Relaxed crystal structures

PdIn2Se4 (I4/mmm), relaxed in r2SCAN+rVV10:
{"group": "I4/mmm", "cell": {"a": 5.524, "c": 10.792}, "sites": [["Pd", "2a", 0, 0, 0], ["In", "4d", 0, 0.5, 0.25], ["Se", "4c", 0, 0.5, 0], ["Se", "4e", 0, 0, 0.228]]}

PdIn2Se4 (I4/m), relaxed in r2SCAN+rVV10:
{"group": "I4/m", "cell": {"a": 7.205, "c": 7.02}, "sites": [["Pd", "2a", 0, 0, 0], ["In", "4d", 0, 0.5, 0.25], ["Se", "8h", 0.2935, 0.1777, 0]]}

PdIn2Se4 (P-1), relaxed in r2SCAN+rVV10:
{"group": "P-1", "cell": {"a": 6.718, "b": 3.916, "c": 6.591, "alpha": 91.72, "beta": 108.7, "gamma": 91.34}, "sites": [["In", "1a", 0, 0, 0], ["In", "1e", 0.5, 0.5, 0], ["Pd", "1g", 0, 0.5, 0.5], ["Se", "2i", 0.7455, 0.0662, 0.2561], ["Se", "2i", 0.2273, 0.5176, 0.2632]]}

PdIn2Se4 (Imma), relaxed in r2SCAN+rVV10:
{"group": "Imma", "cell": {"a": 8.22, "b": 7.992, "c": 10.488}, "sites": [["Pd", "4a", 0, 0, 0], ["In", "4d", 0.25, 0.25, 0.75], ["In", "4e", 0, 0.25, 0.392], ["Se", "8h", 0, 0.9827, 0.2407], ["Se", "8i", 0.2078, 0.25, 1.0044]]}

PdIn2Se4 (P21/c), relaxed in r2SCAN+rVV10:
{"group": "P2_1/c", "cell": {"a": 5.641, "b": 5.589, "c": 12.614, "beta": 105.43}, "sites": [["Pd", "2a", 0, 0, 0], ["In", "4e", 0.2688, 0.4053, 0.2515], ["Se", "4e", 0.934, 0.667, 0.1198], ["Se", "4e", 0.4075, 0.1539, 0.1072]]}

PdIn2Se4 (P4/mcc), relaxed in r2SCAN+rVV10:
{"group": "P4/mcc", "cell": {"a": 7.158, "c": 7.036}, "sites": [["Pd", "2b", 0, 0, 0], ["In", "4f", 0, 0.5, 0.25], ["Se", "8m", 0.2956, 0.1819, 0]]}

PdIn2Se4 (P21/c), relaxed in r2SCAN+rVV10:
{"group": "P2_1/c", "cell": {"a": 13.289, "b": 4.035, "c": 6.905, "beta": 110.58}, "sites": [["Pd", "2b", 0.5, 0, 0], ["In", "4e", 0.2268, 0.008, 0.4829], ["Se", "4e", 0.3908, 0.1445, 0.2123], ["Se", "4e", 0.1245, -0.0205, 0.7512]]}

PdIn2Se4 (P21/c), relaxed in r2SCAN+rVV10:
{"group": "P2_1/c", "cell": {"a": 12.621, "b": 4.037, "c": 6.907, "beta": 101.48}, "sites": [["Pd", "2b", 0.5, 0, 0], ["In", "4e", 0.2252, 0.0075, 0.5683], ["Se", "4e", 0.3902, 0.1448, 0.2462], ["Se", "4e", 0.1224, 0.9799, 0.8684]]}

PdIn2Se4 (C2/c), relaxed in r2SCAN+rVV10:
{"group": "I2/a", "cell": {"a": 8.001, "b": 10.486, "c": 8.221, "beta": 92.43}, "sites": [["Pd", "4a", 0, 0, 0], ["In", "4c", 0.25, 0.75, 0.25], ["In", "4e", 0.25, 0.3914, 0], ["Se", "8f", 0.9827, 0.2406, 0.006], ["Se", "8f", 0.2509, 0.0044, 0.2083]]}

PdIn2Se4 (R-3m), relaxed in r2SCAN+rVV10:
{"group": "R-3m", "cell": {"a": 4.016, "c": 39.32}, "sites": [["Pd", "3a", 0, 0, 0], ["In", "6c", 0, 0, 0.4295], ["Se", "6c", 0, 0, 0.2052], ["Se", "6c", 0, 0, 0.364]]}
